Relaxed structures: Immm LiC(112) on F-43m CdS(110)

3 cells of LiC(112) on 3 of CdS(110), with [11-1] along [1-10]; the film is strained by +3.4% and +0.0% in the plane and −0.8% along its normal. The learned potential PET-MAD placed the film on the substrate, for up to three pairs of terminations. DFT then relaxed up to 6 Å on each side of the interface, with the rest of the substrate held and the rest of the film rigid, and the same atoms of each slab alone.

The interface (60 C, 33 Cd, 60 Li and 33 S atoms), relaxed in r2SCAN+rVV10:
186
Lattice="4.1451 0 0 0 17.5861 0 0 0 53.76" pbc="T T F"
S 2.08 1.59 6.709
S 2.08 7.452 6.709
S 2.08 13.314 6.709
Cd 0.007 0.443 7.358
Cd 0.007 6.305 7.358
Cd 0.007 12.167 7.358
Cd 2.078 2.965 8.806
Cd 2.078 8.827 8.806
Cd 2.078 14.689 8.806
S 0.005 4.418 8.975
S 0.005 10.28 8.975
S 0.005 16.142 8.975
S 2.076 1.511 10.946
S 2.076 7.373 10.946
S 2.076 13.235 10.946
Cd 0.003 0.048 11.041
Cd 0.003 5.91 11.041
Cd 0.003 11.772 11.041
Cd 2.072 2.931 13.051
S 0 4.397 13.051
Cd 2.072 8.793 13.051
S 0 10.258 13.051
Cd 2.072 14.655 13.051
S 0 16.121 13.051
Cd 0 0 15.123
S 2.072 1.466 15.123
Cd 0 5.862 15.123
S 2.072 7.328 15.123
Cd 0 11.724 15.123
S 2.072 13.19 15.123
Cd 2.072 2.931 17.196
S 0 4.397 17.196
Cd 2.072 8.793 17.196
S 0 10.258 17.196
Cd 2.072 14.655 17.196
S 0 16.121 17.196
Cd 0 0 19.268
S 2.072 1.466 19.268
Cd 0 5.862 19.268
S 2.072 7.328 19.268
Cd 0 11.724 19.268
S 2.072 13.19 19.268
Cd 2.072 2.931 21.341
S 0 4.397 21.341
Cd 2.072 8.793 21.341
S 0 10.258 21.341
Cd 2.072 14.655 21.341
S 0 16.121 21.341
Cd 0.005 0.022 23.37
S 2.081 1.467 23.396
Cd 0.001 5.88 23.391
S 2.077 7.342 23.429
Cd 0.046 11.73 23.404
S 2.11 13.194 23.422
S 0.214 4.363 25.409
S 3.923 16.128 25.399
Cd 2.279 2.898 25.477
Cd 2.197 8.774 25.524
S 0.092 10.272 25.48
Cd 1.835 14.665 25.486
Cd 0.029 0.094 27.345
Cd 0.881 5.89 27.293
Cd 3.308 11.814 27.279
S 2.939 7.363 27.524
S 1.284 13.276 27.534
S 2.111 1.526 27.583
C 2.836 10.701 29.244
C 1.009 4.807 29.304
C 4.06 16.522 29.307
Li 3.999 8.802 29.379
Li 2.415 2.957 29.537
Li 2.942 5.872 29.531
Li 1.293 14.689 29.515
Li 0.694 11.731 29.575
Li 1.87 17.563 29.574
C 0.235 3.975 29.819
C 1.988 9.942 29.765
C 3.261 15.722 29.837
C 2.3 1.528 31.239
C 3.732 7.441 31.154
C 1.051 13.264 31.225
Li 0.081 2.564 31.431
Li 1.569 8.517 31.367
Li 2.988 14.3 31.432
Li 0.912 5.576 31.505
Li 2.47 11.391 31.526
Li 3.739 17.238 31.552
C 1.517 0.685 31.728
C 2.924 6.629 31.661
C 0.253 12.434 31.714
C 0.726 4.147 33.166
C 2.158 9.988 33.178
C 3.524 15.832 33.2
Li 2.688 5.194 33.349
Li 2.107 2.25 33.435
Li 3.521 8.104 33.412
Li 4.126 11.022 33.385
Li 0.77 13.954 33.436
Li 1.322 16.866 33.393
C 4.073 3.3 33.627
C 1.341 9.152 33.623
C 2.709 14.995 33.645
C 1.916 0.8 35.084
C 3.297 6.662 35.084
C 0.534 12.524 35.084
Li 3.851 1.889 35.302
Li 1.087 7.751 35.302
Li 2.469 13.614 35.302
Li 0.498 4.835 35.385
Li 1.879 10.697 35.385
Li 3.261 16.559 35.385
C 1.048 0.068 35.607
C 2.43 5.93 35.607
C 3.812 11.792 35.607
C 0.286 3.342 37.021
C 1.668 9.204 37.021
C 3.05 15.066 37.021
Li 2.221 4.432 37.239
Li 3.603 10.293 37.239
Li 0.84 16.156 37.239
Li 1.632 1.515 37.322
Li 3.013 7.377 37.322
Li 0.25 13.239 37.322
C 3.564 2.61 37.544
C 0.801 8.472 37.544
C 2.182 14.334 37.544
C 1.421 0.022 38.959
C 2.802 5.884 38.959
C 0.039 11.746 38.959
Li 3.355 1.112 39.177
Li 0.592 6.974 39.177
Li 1.974 12.836 39.177
Li 0.002 4.057 39.259
Li 1.384 9.919 39.259
Li 2.766 15.781 39.259
C 1.935 5.152 39.482
C 3.317 11.014 39.482
C 0.553 16.877 39.482
C 3.936 2.564 40.896
C 1.173 8.427 40.896
C 2.555 14.289 40.896
Li 1.726 3.654 41.114
Li 3.108 9.516 41.114
Li 0.344 15.378 41.114
Li 1.136 0.738 41.197
Li 2.518 6.6 41.197
Li 3.9 12.461 41.197
C 3.069 1.833 41.419
C 0.305 7.695 41.419
C 1.687 13.557 41.419
C 2.281 5.195 42.869
C 3.663 11.057 42.869
C 0.9 16.919 42.869
Li 2.859 0.374 43.071
Li 3.65 3.319 43.111
Li 0.095 6.236 43.071
Li 0.887 9.181 43.111
Li 1.477 12.098 43.071
Li 2.268 15.043 43.111
C 1.461 4.36 43.302
C 2.843 10.222 43.302
C 0.079 16.084 43.302
C 3.4 1.881 44.773
C 0.637 7.744 44.773
C 2.019 13.606 44.773
Li 1.231 2.932 44.987
Li 2.612 8.794 44.987
Li 3.994 14.656 44.987
Li 0.646 0.042 45.085
Li 2.028 5.904 45.085
Li 3.41 11.766 45.085
C 2.639 1.069 45.337
C 4.02 6.931 45.337
C 1.257 12.793 45.337
C 1.838 4.5 46.749
C 3.22 10.362 46.749
C 0.456 16.224 46.749
Li 3.821 5.339 46.813
Li 1.058 11.201 46.813
Li 2.439 17.063 46.813
Li 3.206 2.753 46.926
Li 0.442 8.615 46.926
Li 1.824 14.477 46.926
C 0.99 3.641 47.073
C 2.372 9.503 47.073
C 3.754 15.365 47.073

The strained slab of Immm LiC(112) alone (60 C and 60 Li atoms), relaxed in r2SCAN+rVV10:
120
Lattice="4.1451 0 0 0 17.5861 0 0 0 30.72" pbc="T T F"
C 1.259 4.816 6.545
C 2.64 10.678 6.545
C 4.022 16.54 6.545
Li 3.158 5.733 6.672
Li 0.395 11.595 6.672
Li 1.776 17.457 6.672
Li 2.564 3.119 6.792
Li 3.946 8.981 6.792
Li 1.183 14.843 6.792
C 0.383 3.978 6.853
C 1.765 9.84 6.853
C 3.146 15.702 6.853
C 2.334 1.547 8.262
C 3.716 7.41 8.262
C 0.953 13.271 8.262
Li 0.193 2.578 8.512
Li 1.575 8.441 8.512
Li 2.956 14.302 8.512
Li 0.986 5.54 8.627
Li 2.367 11.402 8.627
Li 3.749 17.264 8.627
C 1.584 0.724 8.831
C 2.966 6.586 8.831
C 0.202 12.448 8.831
C 0.756 4.119 10.294
C 2.138 9.981 10.294
C 3.519 15.843 10.294
Li 2.133 2.233 10.537
Li 2.71 5.162 10.484
Li 3.515 8.095 10.537
Li 4.092 11.024 10.484
Li 0.752 13.957 10.537
Li 1.329 16.886 10.484
C 4.087 3.277 10.733
C 1.324 9.139 10.734
C 2.706 15.001 10.733
C 1.917 0.788 12.19
C 3.298 6.65 12.19
C 0.535 12.512 12.19
Li 3.852 1.877 12.408
Li 1.088 7.739 12.408
Li 2.47 13.601 12.408
Li 0.498 4.823 12.49
Li 1.88 10.685 12.49
Li 3.262 16.547 12.49
C 1.049 0.056 12.713
C 2.431 5.918 12.713
C 3.812 11.78 12.713
C 0.287 3.33 14.127
C 1.669 9.192 14.127
C 3.051 15.054 14.127
Li 2.222 4.419 14.345
Li 3.604 10.281 14.345
Li 0.84 16.143 14.345
Li 1.632 1.503 14.428
Li 3.014 7.365 14.428
Li 0.251 13.227 14.428
C 3.565 2.598 14.65
C 0.802 8.46 14.65
C 2.183 14.322 14.65
C 1.421 0.01 16.064
C 2.803 5.872 16.064
C 0.04 11.734 16.064
Li 3.356 1.099 16.282
Li 0.593 6.962 16.282
Li 1.974 12.824 16.282
Li 0.003 4.045 16.365
Li 1.385 9.907 16.365
Li 2.767 15.769 16.365
C 1.936 5.14 16.587
C 3.317 11.002 16.587
C 0.554 16.864 16.587
C 3.937 2.552 18.002
C 1.174 8.414 18.002
C 2.555 14.276 18.002
Li 1.727 3.642 18.22
Li 3.109 9.504 18.22
Li 0.345 15.366 18.22
Li 1.137 0.725 18.302
Li 2.519 6.587 18.302
Li 3.901 12.449 18.302
C 3.07 1.821 18.525
C 0.306 7.683 18.525
C 1.688 13.544 18.525
C 2.282 5.183 19.974
C 3.664 11.045 19.974
C 0.901 16.907 19.974
Li 2.859 0.362 20.177
Li 3.651 3.307 20.216
Li 0.096 6.224 20.177
Li 0.888 9.169 20.216
Li 1.478 12.086 20.177
Li 2.269 15.031 20.216
C 1.462 4.348 20.408
C 2.843 10.21 20.408
C 0.08 16.072 20.408
C 3.401 1.869 21.879
C 0.638 7.731 21.879
C 2.019 13.593 21.879
Li 1.232 2.92 22.093
Li 2.613 8.781 22.093
Li 3.995 14.644 22.093
Li 0.647 0.029 22.191
Li 2.029 5.891 22.191
Li 3.41 11.754 22.191
C 2.639 1.057 22.443
C 4.021 6.919 22.443
C 1.258 12.781 22.443
C 1.839 4.488 23.855
Li 3.822 5.327 23.919
C 3.221 10.35 23.855
Li 1.058 11.189 23.919
C 0.457 16.212 23.855
Li 2.44 17.051 23.919
Li 3.207 2.741 24.032
Li 0.443 8.603 24.032
Li 1.825 14.465 24.032
C 0.991 3.629 24.179
C 2.373 9.491 24.179
C 3.755 15.353 24.179
